Relaxed structures: FrMgI3

In FrMgI3, a fraction x of the Mg atoms was replaced by Zn. Every composition used one cell of 10 atoms with 2 of these sites, and the atoms and the lattice relaxed.

FrMgI3 (P63/mmc), relaxed in PBEsol (our DFT code):
{"group": "P6_3/mmc", "cell": {"a": 8.176, "c": 6.955}, "sites": [["Fr", "2c", "1/3", "2/3", 0.25], ["I", "6h", 0.1643, 0.3287, 0.75], ["Mg", "2a", 0, 0, 0]]}

FrMgI3 (P63/mmc), relaxed in r2SCAN (our DFT code):
{"group": "P6_3/mmc", "cell": {"a": 8.363, "c": 7.062}, "sites": [["Fr", "2c", "1/3", "2/3", 0.25], ["I", "6h", 0.1615, 0.3231, 0.75], ["Mg", "2a", 0, 0, 0]]}

FrMgI3 (P63/mmc), relaxed in optB88-vdW (VASP):
{"group": "P6_3/mmc", "cell": {"a": 8.24, "c": 6.991}, "sites": [["Fr", "2c", "1/3", "2/3", 0.25], ["I", "6h", 0.1648, 0.3295, 0.75], ["Mg", "2a", 0, 0, 0]]}

FrMgI3 (P63/mmc), relaxed in SCAN (VASP):
{"group": "P6_3/mmc", "cell": {"a": 8.319, "c": 7.028}, "sites": [["Fr", "2c", "1/3", "2/3", 0.25], ["I", "6h", 0.1621, 0.3242, 0.75], ["Mg", "2a", 0, 0, 0]]}

FrMgI3 (P63/mmc), relaxed in OFR2 (VASP):
{"group": "P6_3/mmc", "cell": {"a": 8.172, "c": 6.921}, "sites": [["Fr", "2c", "1/3", "2/3", 0.25], ["I", "6h", 0.1639, 0.3279, 0.75], ["Mg", "2a", 0, 0, 0]]}

FrMgI3 (P63/mmc), relaxed in B3PW91 (VASP):
{"group": "P6_3/mmc", "cell": {"a": 8.471, "c": 7.148}, "sites": [["Fr", "2c", "1/3", "2/3", 0.25], ["I", "6h", 0.1587, 0.3173, 0.75], ["Mg", "2a", 0, 0, 0]]}

Fr2MgZnI6 (P-3m1), relaxed in PBEsol (our DFT code):
{"group": "P-3m1", "cell": {"a": 8.133, "c": 6.878}, "sites": [["Fr", "2d", "1/3", "2/3", 0.2523], ["I", "6i", 0.1627, 0.3254, 0.7567], ["Mg", "1b", 0, 0, 0.5], ["Zn", "1a", 0, 0, 0]]}

Fr2MgZnI6 (P-3m1), relaxed in optB88-vdW (VASP):
{"group": "P-3m1", "cell": {"a": 8.207, "c": 6.938}, "sites": [["Fr", "2d", "1/3", "2/3", 0.2528], ["I", "6i", 0.1639, 0.3279, 0.7541], ["Mg", "1b", 0, 0, 0.5], ["Zn", "1a", 0, 0, 0]]}

Fr2MgZnI6 (P-3m1), relaxed in SCAN (VASP):
{"group": "P-3m1", "cell": {"a": 8.283, "c": 6.967}, "sites": [["Fr", "2d", "1/3", "2/3", 0.2522], ["I", "6i", 0.1607, 0.3213, 0.7555], ["Mg", "1b", 0, 0, 0.5], ["Zn", "1a", 0, 0, 0]]}

Fr2MgZnI6 (P-3m1), relaxed in OFR2 (VASP):
{"group": "P-3m1", "cell": {"a": 8.135, "c": 6.86}, "sites": [["Fr", "2d", "1/3", "2/3", 0.2532], ["I", "6i", 0.1626, 0.3252, 0.7554], ["Mg", "1b", 0, 0, 0.5], ["Zn", "1a", 0, 0, 0]]}

Fr2MgZnI6 (P-3m1), relaxed in B3PW91 (VASP):
{"group": "P-3m1", "cell": {"a": 8.439, "c": 7.086}, "sites": [["Fr", "2d", "1/3", "2/3", 0.2494], ["I", "6i", 0.1574, 0.3148, 0.7551], ["Mg", "1b", 0, 0, 0.5], ["Zn", "1a", 0, 0, 0]]}

FrZnI3 (P63/mmc), relaxed in PBEsol (our DFT code):
{"group": "P6_3/mmc", "cell": {"a": 8.086, "c": 6.839}, "sites": [["Fr", "2c", "1/3", "2/3", 0.25], ["I", "6h", 0.1606, 0.3212, 0.75], ["Zn", "2a", 0, 0, 0]]}

FrZnI3 (P63/mmc), relaxed in r2SCAN (our DFT code):
{"group": "P6_3/mmc", "cell": {"a": 8.289, "c": 6.947}, "sites": [["Fr", "2c", "1/3", "2/3", 0.25], ["I", "6h", 0.1584, 0.3167, 0.75], ["Zn", "2a", 0, 0, 0]]}

FrZnI3 (P63/mmc), relaxed in optB88-vdW (VASP):
{"group": "P6_3/mmc", "cell": {"a": 8.17, "c": 6.921}, "sites": [["Fr", "2c", "1/3", "2/3", 0.25], ["I", "6h", 0.1627, 0.3253, 0.75], ["Zn", "2a", 0, 0, 0]]}
